Relaxed structures from a DFT study of Si on C's site near the interface of SiO2 on the polar faces of 4H-SiC

They can include metastable forms and reference structures, such as a clean host or a free molecule. Learned potentials proposed many of the starting structures, and made any amorphous part.

A periodic cell (C90H8O63Si121, charge +1, net moment 1 μB), relaxed in HSE06:
282
Lattice="11.0972 0 0 -0.4268 11.089 0 -0.8096 0.6209 25.9901" pbc="T T T"
C 4.064 4.635 0.502
C 4.935 1.635 0.644
C 3.172 7.625 0.623
C 7.968 1.044 0.726
C 0.972 5.3 0.718
C 6.161 6.863 0.696
C 8.279 9.028 0.701
C 10.855 0.11 0.764
C 1.889 2.381 0.756
C 10.016 3.05 0.789
C 7.036 3.89 0.772
C 9.187 6.067 0.801
C 0.185 8.288 0.801
C 5.309 9.816 0.777
C 2.321 10.56 0.755
Si 3.63 2.898 1.224
Si 2.755 5.853 1.16
Si 6.601 2.175 1.339
Si 5.741 5.13 1.283
Si 7.857 7.32 1.343
Si 4.881 8.084 1.321
Si 1.897 8.818 1.333
Si 7.039 10.324 1.261
Si 1.462 0.66 1.372
Si 0.608 3.578 1.376
Si 8.741 4.32 1.381
Si -0.223 6.584 1.43
Si 9.985 9.498 1.373
Si 4.037 11.042 1.35
Si 9.638 1.362 1.49
C 2.754 5.846 3.113
C 6.601 2.151 3.226
C 3.623 2.899 3.152
C 5.733 5.113 3.185
C 7.88 7.319 3.23
C 4.884 8.068 3.206
C 1.905 8.804 3.222
C 7.041 10.31 3.182
C 4.039 11.033 3.23
C 1.472 0.666 3.253
C 9.61 1.384 3.325
C 0.62 3.608 3.255
C 8.74 4.361 3.253
C -0.218 6.572 3.285
C 10.004 9.52 3.257
Si 6.178 0.425 3.837
Si 3.188 1.177 3.834
Si 5.315 3.389 3.818
Si 2.34 4.131 3.796
Si 7.441 5.595 3.842
Si 4.452 6.339 3.808
Si 1.5 7.072 3.837
Si 6.596 8.571 3.823
Si 3.609 9.298 3.839
Si 0.217 1.894 3.909
Si 8.312 2.635 3.864
Si 10.449 4.845 3.879
Si 9.585 7.804 3.88
Si 0.623 10.026 3.869
Si 8.73 10.749 3.889
C 6.178 0.414 5.731
C 3.189 1.171 5.738
C 8.321 2.637 5.74
C 5.32 3.382 5.719
C 2.337 4.137 5.702
C 7.446 5.596 5.741
C 4.458 6.338 5.719
C 1.496 7.074 5.737
C 6.593 8.565 5.73
C 3.608 9.284 5.728
C 0.211 1.897 5.789
C 10.448 4.852 5.762
C 9.588 7.808 5.766
C 0.627 10.031 5.769
C 8.728 10.755 5.775
Si 6.615 2.144 6.31
Si 3.603 2.909 6.324
Si 5.733 5.108 6.346
Si 4.038 11 6.328
Si 1.492 0.669 6.39
Si 9.589 1.396 6.368
Si 0.644 3.632 6.363
Si 8.736 4.363 6.355
Si 2.764 5.846 6.364
Si -0.212 6.58 6.357
Si 7.868 7.328 6.352
Si 4.888 8.06 6.354
Si 1.911 8.795 6.372
Si 10.015 9.532 6.389
Si 7.018 10.278 6.382
C 6.628 2.139 8.181
C 3.597 2.915 8.212
C 8.741 4.36 8.243
C 5.731 5.106 8.244
C -0.208 6.585 8.239
C 7.865 7.335 8.235
C 4.034 10.981 8.213
C 1.493 0.674 8.294
C 9.588 1.394 8.251
C 0.652 3.633 8.251
C 2.76 5.845 8.271
C 4.889 8.056 8.257
C 1.91 8.795 8.269
C 10.016 9.539 8.28
C 7.016 10.283 8.289
Si 4.897 1.65 8.661
Si 10.048 3.109 8.836
Si 7.005 3.856 8.815
Si 9.169 6.12 8.814
Si 7.883 0.924 8.892
Si 1.922 2.411 8.907
Si 4.03 4.614 8.904
Si 1.055 5.352 8.901
Si 6.169 6.826 8.881
Si 3.189 7.567 8.907
Si 0.201 8.302 8.891
Si 8.301 9.049 8.898
Si 5.309 9.772 8.909
Si 2.341 10.515 8.9
Si -0.653 11.268 8.899
C 10.053 3.098 10.706
C 7.014 3.873 10.683
C 9.172 6.135 10.669
C 7.907 0.917 10.826
C 1.895 2.428 10.835
C 4.02 4.683 10.83
C 1.049 5.353 10.819
C 6.179 6.807 10.783
C 3.186 7.587 10.821
C 0.183 8.289 10.786
C 8.299 9.051 10.796
C 5.33 9.708 10.828
C 2.299 10.485 10.804
C -0.647 11.274 10.797
Si 4.865 1.638 10.872
Si 8.765 4.389 11.098
Si 1.491 0.678 11.419
Si 5.772 5.097 11.401
Si -0.259 6.571 11.397
Si 7.886 7.303 11.386
Si 1.868 8.779 11.426
Si 10.017 9.542 11.395
Si 9.636 1.427 11.467
Si 0.586 3.646 11.467
Si 2.744 5.892 11.465
Si 4.912 8.01 11.47
Si 7.02 10.267 11.45
Si 6.9 2.277 11.607
Si 3.978 10.736 11.615
Si 3.449 3.12 11.669
C 8.739 4.327 12.827
C 1.488 0.681 13.272
C 5.82 5.075 13.281
C -0.287 6.537 13.297
C 7.903 7.267 13.28
C 1.872 8.792 13.305
C 10.019 9.561 13.264
C 7.022 10.275 13.335
C 9.596 1.452 13.442
C 0.559 3.633 13.418
C 2.773 5.865 13.376
C 4.917 8.039 13.417
C 6.658 2.18 13.475
C 4.01 10.92 13.503
C 3.553 2.962 13.579
Si 7.644 5.442 13.8
Si 9.595 7.819 13.85
Si 8.401 2.896 13.948
Si 10.2 4.809 13.852
Si 4.548 6.291 13.943
Si 1.41 7.077 13.917
Si 0.618 10.047 13.895
Si 8.735 10.768 13.94
Si 6.177 0.4 14.009
Si 3.158 1.137 14.003
Si 0.238 1.876 14.008
Si 5.357 3.432 14.017
Si 6.663 8.515 13.968
Si 2.21 4.229 14.115
Si 3.543 9.172 14.098
C 8.75 4.443 15.152
H 1.247 7.145 15.365
O 9.537 7.943 15.476
O 0.66 10.22 15.535
O 6.069 0.429 15.616
O 2.947 1.018 15.625
O 5.546 3.647 15.633
O 4.773 6.152 15.567
O 6.991 8.553 15.592
O 8.733 10.504 15.565
O 0.435 1.665 15.66
O 1.891 4.533 15.702
O 3.295 8.875 15.691
Si 8.484 8.995 16.139
Si 1.519 0.54 16.246
H 8.741 4.494 16.236
Si 5.16 4.921 16.56
H 10.412 1.82 17.121
Si 2.353 5.132 17.147
Si 6.22 0.743 17.183
O 2.407 6.742 17.154
Si 3.054 8.227 17.173
O 7.458 1.761 17.334
O 3.834 4.544 17.393
O 6.224 5.305 17.699
O 8.737 8.936 17.702
O 4.889 1.47 17.761
O 4.519 8.174 17.83
O 1.207 11.493 17.84
O 6.051 10.397 17.894
O 10.022 1.567 17.965
O 2.066 9.104 18.097
Si 8.604 2.163 18.402
O 1.477 4.567 18.373
O 8.69 3.787 18.508
O 8.931 6.479 18.722
Si 5.56 9.062 18.677
Si 8.376 7.984 18.956
Si 1.462 10.328 18.97
O 6.767 8.069 19.069
Si 4.544 2.214 19.165
O 2.982 2.591 19.293
Si 5.861 5.043 19.299
O 5.462 3.489 19.435
Si 8.686 5.071 19.499
Si 1.875 3.685 19.69
O 0.048 10.03 19.669
O 8.17 1.463 19.79
H 4.811 5.932 19.787
O 4.836 9.546 20.018
O 0.527 2.976 20.23
O 7.217 5.223 20.16
O 2.494 10.67 20.186
O 4.96 1.154 20.297
O 9.038 8.597 20.277
O 9.791 4.842 20.643
Si 4.043 10.765 20.696
Si 10.078 9.694 20.833
O 2.433 4.639 20.9
Si 8.664 1.167 21.294
Si -0.521 3.593 21.315
O 9.237 10.981 21.326
O 9.521 2.467 21.752
O 1.055 6.696 21.76
O -0.24 9.016 22.078
O 7.339 0.934 22.209
Si 1.648 5.247 22.188
O 4.507 10.682 22.242
O 0.403 4.225 22.505
Si 0.197 7.634 22.761
Si 5.621 11.529 23.075
O 9.973 6.791 23.212
O 2.529 5.509 23.518
O 5.23 1.577 23.846
O 1.147 7.92 24.045
O 8.831 4.463 24.117
O 4.11 3.703 24.226
O 9.767 2.034 24.331
O 5.08 5.994 24.314
O 3.938 8.185 24.272
O 6.68 8.249 24.285
O 2.385 10.117 24.336
O 8.713 10.379 24.345
O 6.167 10.655 24.306
O 0.002 11.246 24.337
O 2.627 1.583 24.369
Si 9.592 5.877 24.479
Si 3.682 5.178 24.607
Si 4.077 2.208 24.75
Si 5.322 7.516 24.818
Si 2.443 8.563 24.762
Si 7.319 9.673 24.836
Si 1.501 11.322 24.901
Si 9.636 11.628 24.892
Si 8.801 3.122 25.054
O 7.454 2.14 25.343
O -0.098 5.666 25.3
O 8.557 6.767 25.361
H 0.997 3.009 25.652
H 6.257 4.501 25.668
H -0.649 8.864 25.697
H 4.47 10.446 25.675

A periodic cell (C90H8O63Si121), relaxed in HSE06:
282
Lattice="11.0972 0 0 -0.4268 11.089 0 -0.8096 0.6209 25.9901" pbc="T T T"
C 4.062 4.635 0.504
C 4.935 1.635 0.646
C 3.17 7.625 0.625
C 7.967 1.046 0.729
C 0.97 5.3 0.721
C 6.159 6.863 0.699
C 8.276 9.029 0.702
C 10.853 0.111 0.766
C 1.888 2.381 0.757
C 10.015 3.051 0.79
C 7.034 3.891 0.774
C 9.186 6.068 0.802
C 0.183 8.289 0.802
C 5.308 9.816 0.779
C 2.319 10.56 0.757
Si 3.628 2.898 1.23
Si 2.753 5.854 1.167
Si 6.6 2.175 1.345
Si 5.739 5.13 1.29
Si 7.856 7.321 1.348
Si 4.879 8.085 1.327
Si 1.895 8.819 1.339
Si 7.037 10.325 1.268
Si 1.461 0.661 1.378
Si 0.607 3.579 1.382
Si 8.739 4.321 1.386
Si -0.225 6.585 1.434
Si 9.984 9.499 1.378
Si 4.036 11.042 1.356
Si 9.637 1.363 1.496
C 2.752 5.846 3.114
C 6.6 2.151 3.228
C 3.622 2.9 3.153
C 5.731 5.113 3.187
C 7.878 7.319 3.231
C 4.882 8.069 3.208
C 1.904 8.805 3.223
C 7.039 10.31 3.184
C 4.038 11.033 3.232
C 1.471 0.667 3.254
C 9.609 1.385 3.327
C 0.618 3.608 3.255
C 8.738 4.361 3.254
C -0.22 6.572 3.286
C 10.002 9.521 3.258
Si 6.177 0.426 3.846
Si 3.187 1.177 3.841
Si 5.314 3.389 3.827
Si 2.339 4.131 3.803
Si 7.439 5.595 3.849
Si 4.45 6.339 3.815
Si 1.498 7.072 3.843
Si 6.594 8.571 3.83
Si 3.608 9.298 3.847
Si 0.216 1.895 3.915
Si 8.309 2.635 3.872
Si 10.447 4.845 3.884
Si 9.583 7.804 3.885
Si 0.621 10.026 3.876
Si 8.729 10.75 3.896
C 6.176 0.414 5.733
C 3.188 1.172 5.738
C 8.319 2.637 5.742
C 5.318 3.381 5.722
C 2.336 4.137 5.702
C 7.443 5.596 5.741
C 4.456 6.338 5.72
C 1.494 7.074 5.737
C 6.592 8.566 5.731
C 3.607 9.286 5.73
C 0.21 1.898 5.789
C 10.445 4.852 5.761
C 9.586 7.809 5.767
C 0.625 10.031 5.77
C 8.727 10.755 5.776
Si 6.612 2.143 6.329
Si 3.601 2.909 6.337
Si 4.037 11.002 6.341
Si 1.491 0.67 6.398
Si 9.588 1.397 6.377
Si 0.642 3.633 6.37
Si 8.733 4.363 6.362
Si 5.731 5.106 6.355
Si 2.762 5.846 6.371
Si -0.214 6.58 6.363
Si 7.866 7.328 6.359
Si 4.886 8.061 6.362
Si 1.91 8.796 6.379
Si 10.014 9.533 6.396
Si 7.017 10.279 6.392
C 6.624 2.136 8.19
C 3.591 2.913 8.213
C 0.647 3.635 8.249
C 8.738 4.361 8.239
C 5.728 5.104 8.244
C -0.21 6.585 8.238
C 7.864 7.334 8.236
C 4.032 10.983 8.216
C 1.493 0.675 8.293
C 9.59 1.395 8.251
C 2.758 5.845 8.27
C 4.889 8.056 8.258
C 1.909 8.795 8.269
C 10.016 9.539 8.28
C 7.016 10.284 8.29
Si 4.888 1.652 8.696
Si 10.043 3.112 8.844
Si 7.005 3.854 8.83
Si 9.167 6.117 8.821
Si 7.888 0.925 8.912
Si 1.914 2.414 8.919
Si 4.028 4.611 8.912
Si 1.053 5.351 8.906
Si 6.167 6.823 8.887
Si 3.188 7.567 8.912
Si 0.2 8.301 8.896
Si 8.3 9.049 8.903
Si 5.308 9.775 8.916
Si 2.342 10.516 8.909
Si -0.65 11.27 8.906
C 10.039 3.105 10.705
C 7.031 3.881 10.685
C 9.175 6.135 10.671
C 7.96 0.908 10.831
C 1.851 2.439 10.835
C 4.014 4.675 10.829
C 1.046 5.353 10.818
C 6.177 6.802 10.784
C 3.186 7.585 10.82
C 0.182 8.286 10.786
C 8.301 9.046 10.797
C 5.333 9.71 10.828
C 2.297 10.477 10.804
C -0.631 11.27 10.797
Si 4.888 1.651 10.902
Si 8.753 4.385 11.103
Si 1.495 0.679 11.412
Si 5.774 5.078 11.395
Si -0.259 6.569 11.396
Si 7.886 7.299 11.385
Si 1.868 8.78 11.422
Si 10.02 9.545 11.392
Si 7.028 10.278 11.443
Si 9.642 1.418 11.454
Si 0.568 3.641 11.459
Si 2.747 5.883 11.459
Si 4.914 8.013 11.466
Si 6.859 2.232 11.575
Si 3.431 3.077 11.634
Si 3.973 10.752 11.599
C 8.748 4.335 12.833
C 1.493 0.681 13.271
C 5.822 5.074 13.28
C -0.282 6.54 13.297
C 7.905 7.269 13.28
C 1.876 8.792 13.303
C 10.022 9.562 13.262
C 7.026 10.277 13.331
C 9.606 1.454 13.437
C 0.56 3.636 13.417
C 2.775 5.865 13.371
C 4.92 8.039 13.415
C 6.685 2.186 13.488
C 4.016 10.923 13.497
C 3.552 2.96 13.57
Si 7.649 5.439 13.801
Si 9.598 7.819 13.844
Si 8.402 2.896 13.941
Si 10.204 4.81 13.855
Si 4.551 6.287 13.933
Si 1.415 7.077 13.911
Si 0.622 10.048 13.888
Si 8.738 10.776 13.931
Si 6.185 0.414 13.999
Si 3.165 1.141 13.993
Si 0.24 1.878 13.998
Si 5.364 3.42 13.999
Si 6.666 8.52 13.96
Si 2.218 4.221 14.099
Si 3.55 9.179 14.086
C 8.76 4.443 15.156
H 1.253 7.145 15.359
O 9.54 7.946 15.474
O 0.664 10.216 15.533
O 6.067 0.414 15.613
O 2.953 1.017 15.621
O 5.534 3.64 15.626
O 4.768 6.152 15.563
O 6.991 8.556 15.59
O 8.736 10.509 15.561
O 0.436 1.663 15.659
O 1.904 4.531 15.696
O 3.3 8.879 15.687
Si 8.485 8.999 16.125
Si 1.524 0.541 16.232
H 8.755 4.503 16.239
Si 5.159 4.916 16.544
H 10.404 1.792 17.09
Si 2.36 5.132 17.134
Si 6.216 0.741 17.171
O 2.411 6.742 17.156
Si 3.058 8.227 17.16
O 7.45 1.764 17.336
O 3.841 4.549 17.4
O 6.228 5.298 17.686
O 8.737 8.938 17.694
O 4.886 1.466 17.758
O 4.52 8.177 17.83
O 1.21 11.492 17.832
O 10.022 1.571 17.949
O 6.052 10.403 17.901
O 2.07 9.1 18.095
Si 8.605 2.162 18.39
O 1.482 4.571 18.367
O 8.692 3.784 18.514
O 8.932 6.48 18.721
Si 5.561 9.064 18.671
Si 8.377 7.987 18.944
Si 1.466 10.328 18.957
O 6.769 8.071 19.068
Si 4.545 2.214 19.158
O 2.982 2.591 19.296
Si 5.858 5.042 19.281
O 5.463 3.488 19.434
Si 8.681 5.073 19.496
Si 1.875 3.69 19.681
O 0.055 10.032 19.668
O 8.181 1.459 19.784
H 4.809 5.932 19.77
O 4.84 9.545 20.018
O 0.525 2.984 20.223
O 7.21 5.227 20.151
O 2.498 10.671 20.179
O 4.961 1.156 20.295
O 9.041 8.598 20.267
O 9.782 4.845 20.647
Si 4.046 10.766 20.688
Si 10.082 9.693 20.826
O 2.432 4.639 20.899
Si 8.668 1.165 21.287
Si -0.524 3.595 21.308
O 9.24 10.979 21.327
O 9.524 2.465 21.75
O 1.055 6.694 21.762
O -0.24 9.013 22.074
O 7.34 0.935 22.204
Si 1.648 5.244 22.187
O 4.507 10.685 22.238
O 0.401 4.224 22.502
Si 0.196 7.633 22.761
Si 5.621 11.531 23.07
O 9.973 6.791 23.214
O 2.527 5.504 23.519
O 5.229 1.578 23.843
O 1.147 7.92 24.044
O 8.831 4.462 24.118
O 4.112 3.703 24.229
O 9.764 2.034 24.332
O 5.075 5.996 24.314
O 3.935 8.187 24.275
O 6.676 8.252 24.288
O 2.381 10.117 24.337
O 8.712 10.38 24.347
O 6.168 10.657 24.301
O 0.001 11.25 24.339
O 2.629 1.583 24.37
Si 9.591 5.877 24.482
Si 3.68 5.178 24.611
Si 4.078 2.208 24.754
Si 5.319 7.517 24.823
Si 2.441 8.565 24.767
Si 7.317 9.676 24.84
Si 1.5 11.323 24.907
Si 9.634 11.629 24.896
Si 8.8 3.122 25.058
O 7.452 2.142 25.344
O -0.099 5.669 25.3
O 8.554 6.766 25.361
H 0.996 3.01 25.654
H 6.256 4.501 25.67
H -0.651 8.865 25.698
H 4.469 10.447 25.677

A periodic cell (C90H8O63Si121, charge +2), relaxed in HSE06:
282
Lattice="11.0972 0 0 -0.4268 11.089 0 -0.8096 0.6209 25.9901" pbc="T T T"
C 4.065 4.633 0.5
C 4.935 1.633 0.642
C 3.174 7.623 0.62
C 7.969 1.041 0.723
C 0.973 5.298 0.715
C 6.162 6.861 0.693
C 8.28 9.025 0.699
C 10.855 0.108 0.762
C 1.89 2.378 0.754
C 10.016 3.047 0.787
C 7.037 3.888 0.77
C 9.189 6.065 0.799
C 0.185 8.286 0.799
C 5.309 9.814 0.775
C 2.321 10.557 0.752
Si 3.631 2.897 1.217
Si 2.756 5.851 1.152
Si 6.601 2.172 1.331
Si 5.742 5.129 1.276
Si 7.858 7.318 1.338
Si 4.882 8.081 1.314
Si 1.898 8.815 1.326
Si 7.04 10.322 1.253
Si 4.037 11.04 1.343
Si 1.462 0.657 1.366
Si 0.608 3.575 1.37
Si 8.742 4.318 1.375
Si -0.222 6.581 1.425
Si 9.986 9.495 1.367
Si 9.64 1.359 1.485
C 3.623 2.897 3.149
C 2.755 5.843 3.111
C 6.603 2.148 3.223
C 5.735 5.111 3.182
C 7.881 7.316 3.229
C 4.885 8.065 3.203
C 1.906 8.801 3.219
C 7.041 10.307 3.18
C 4.039 11.03 3.228
C 1.472 0.664 3.251
C 9.611 1.381 3.324
C 0.621 3.605 3.253
C 8.742 4.359 3.252
C -0.217 6.569 3.284
C 10.005 9.517 3.256
Si 6.179 0.422 3.828
Si 3.188 1.174 3.824
Si 5.316 3.388 3.807
Si 2.341 4.129 3.787
Si 7.443 5.593 3.836
Si 4.453 6.336 3.8
Si 1.502 7.069 3.83
Si 6.597 8.569 3.815
Si 3.609 9.294 3.83
Si 0.217 1.892 3.902
Si 8.313 2.633 3.855
Si 10.45 4.842 3.872
Si 9.586 7.801 3.873
Si 0.623 10.022 3.861
Si 8.731 10.746 3.882
C 6.177 0.412 5.727
C 3.189 1.168 5.734
C 8.323 2.636 5.737
C 5.322 3.382 5.713
C 2.339 4.134 5.701
C 7.449 5.593 5.74
C 4.46 6.335 5.717
C 1.498 7.069 5.735
C 6.594 8.563 5.728
C 3.608 9.28 5.723
C 0.211 1.894 5.789
C 10.451 4.848 5.762
C 9.59 7.805 5.766
C 0.627 10.027 5.768
C 8.729 10.752 5.774
Si 6.617 2.144 6.293
Si 3.607 2.906 6.307
Si 8.739 4.361 6.347
Si 5.736 5.107 6.336
Si 7.87 7.327 6.345
Si 4.889 8.058 6.344
Si 4.036 10.994 6.312
Si 1.491 0.665 6.38
Si 9.588 1.393 6.36
Si 0.647 3.628 6.356
Si 2.767 5.843 6.356
Si -0.209 6.577 6.35
Si 1.911 8.79 6.363
Si 10.016 9.529 6.381
Si 7.018 10.275 6.372
C 6.629 2.145 8.171
C 3.601 2.914 8.206
C 8.747 4.359 8.245
C 5.735 5.107 8.243
C -0.204 6.58 8.239
C 7.867 7.335 8.235
C 4.028 10.975 8.203
C 1.491 0.669 8.295
C 9.584 1.393 8.253
C 0.658 3.627 8.255
C 2.765 5.839 8.271
C 4.889 8.054 8.255
C 1.91 8.788 8.267
C 10.015 9.537 8.28
C 7.012 10.283 8.286
Si 4.902 1.638 8.627
Si 10.052 3.105 8.831
Si 7.011 3.859 8.806
Si 9.172 6.122 8.809
Si 7.873 0.924 8.879
Si 1.934 2.401 8.891
Si 4.038 4.61 8.893
Si 1.06 5.348 8.896
Si 6.171 6.83 8.875
Si 3.191 7.563 8.9
Si 0.2 8.298 8.887
Si 8.299 9.051 8.892
Si 5.305 9.771 8.897
Si 2.336 10.506 8.891
Si -0.659 11.265 8.893
C 10.076 3.094 10.71
C 7.028 3.897 10.679
C 9.176 6.145 10.668
C 7.843 0.938 10.823
Si 4.867 1.617 10.836
C 1.964 2.401 10.83
C 4.041 4.665 10.828
C 1.059 5.348 10.821
C 6.178 6.827 10.782
C 3.188 7.579 10.821
C 0.175 8.286 10.786
C 8.289 9.064 10.795
C 5.312 9.728 10.825
C 2.277 10.464 10.8
C -0.671 11.28 10.797
Si 8.782 4.406 11.1
Si 1.478 0.664 11.426
Si 5.787 5.123 11.409
Si -0.26 6.574 11.402
Si 7.885 7.316 11.387
Si 1.854 8.766 11.431
Si 10.007 9.543 11.399
Si 9.62 1.442 11.483
Si 0.602 3.656 11.486
Si 2.743 5.894 11.477
Si 4.904 8.022 11.476
Si 7.001 10.275 11.457
Si 6.892 2.342 11.633
Si 3.936 10.736 11.623
Si 3.452 3.16 11.714
C 8.745 4.324 12.828
C 1.483 0.681 13.274
C 5.826 5.082 13.285
C -0.285 6.537 13.3
C 7.905 7.271 13.28
C 1.869 8.79 13.308
C 10.016 9.563 13.265
C 7.016 10.28 13.337
C 9.59 1.454 13.447
C 0.568 3.631 13.423
C 2.778 5.863 13.382
C 4.916 8.045 13.419
C 6.653 2.189 13.483
C 4.002 10.923 13.503
C 3.565 2.96 13.585
Si 7.65 5.449 13.805
Si 10.203 4.813 13.859
Si 1.409 7.079 13.928
Si 9.594 7.822 13.856
Si 0.614 10.045 13.904
Si 8.73 10.766 13.948
Si 6.171 0.402 14.017
Si 3.152 1.132 14.014
Si 0.236 1.873 14.018
Si 8.404 2.902 13.963
Si 5.368 3.446 14.041
Si 4.554 6.3 13.955
Si 6.663 8.519 13.974
Si 2.208 4.237 14.135
Si 3.539 9.172 14.108
C 8.752 4.449 15.158
H 1.248 7.138 15.374
O 9.536 7.944 15.479
O 0.657 10.224 15.538
O 6.058 0.439 15.617
O 2.939 1.024 15.63
O 5.552 3.665 15.648
O 4.78 6.162 15.572
O 6.991 8.553 15.592
O 8.73 10.503 15.567
O 0.433 1.668 15.662
O 1.89 4.533 15.713
O 3.288 8.876 15.695
H 8.742 4.503 16.242
Si 8.482 8.995 16.151
Si 1.512 0.542 16.262
Si 5.162 4.938 16.582
Si 6.221 0.742 17.192
H 10.423 1.859 17.151
Si 2.349 5.138 17.166
O 2.399 6.747 17.151
Si 3.051 8.231 17.186
O 7.464 1.757 17.328
O 3.831 4.554 17.397
O 6.223 5.322 17.716
O 8.737 8.934 17.709
O 4.891 1.469 17.766
O 4.52 8.171 17.829
O 1.203 11.496 17.849
O 6.052 10.389 17.884
O 10.02 1.569 17.975
O 2.064 9.113 18.1
Si 8.6 2.164 18.409
O 1.471 4.566 18.381
O 8.683 3.789 18.504
O 8.929 6.477 18.721
Si 5.559 9.061 18.68
Si 8.375 7.981 18.967
Si 1.457 10.329 18.984
O 6.765 8.068 19.071
Si 4.546 2.215 19.173
O 2.984 2.595 19.288
Si 5.865 5.046 19.32
O 5.467 3.491 19.43
Si 8.69 5.069 19.503
Si 1.875 3.682 19.7
O 0.041 10.028 19.67
O 8.16 1.461 19.791
H 4.813 5.931 19.81
O 4.828 9.552 20.011
O 0.53 2.966 20.236
O 7.224 5.222 20.173
O 2.49 10.674 20.195
O 4.957 1.156 20.305
O 9.036 8.594 20.284
O 9.802 4.838 20.636
Si 4.04 10.766 20.703
Si 10.075 9.693 20.84
O 2.435 4.638 20.903
Si 8.66 1.166 21.296
Si -0.519 3.588 21.318
O 9.233 10.982 21.327
O 9.516 2.468 21.75
O 1.055 6.696 21.759
O -0.238 9.018 22.081
O 7.337 0.932 22.213
Si 1.647 5.247 22.19
O 4.509 10.675 22.246
O 0.404 4.223 22.508
Si 0.197 7.634 22.761
Si 5.621 11.525 23.078
O 9.973 6.79 23.21
O 2.528 5.511 23.52
O 5.229 1.573 23.846
O 1.146 7.918 24.047
O 8.83 4.462 24.116
O 4.111 3.701 24.224
O 9.768 2.032 24.328
O 5.083 5.99 24.313
O 3.94 8.182 24.27
O 6.683 8.246 24.282
O 2.389 10.116 24.334
O 8.714 10.375 24.342
O 6.167 10.653 24.311
O 0.002 11.242 24.335
O 2.625 1.583 24.367
Si 9.592 5.876 24.475
Si 3.684 5.177 24.602
Si 4.075 2.207 24.745
Si 5.325 7.514 24.812
Si 2.445 8.561 24.757
Si 7.321 9.669 24.832
Si 1.502 11.319 24.895
Si 9.636 11.625 24.886
Si 8.801 3.119 25.049
O 7.455 2.137 25.341
O -0.099 5.661 25.299
O 8.56 6.767 25.361
H 0.997 3.007 25.649
H 6.259 4.499 25.665
H -0.648 8.86 25.695
H 4.47 10.444 25.673
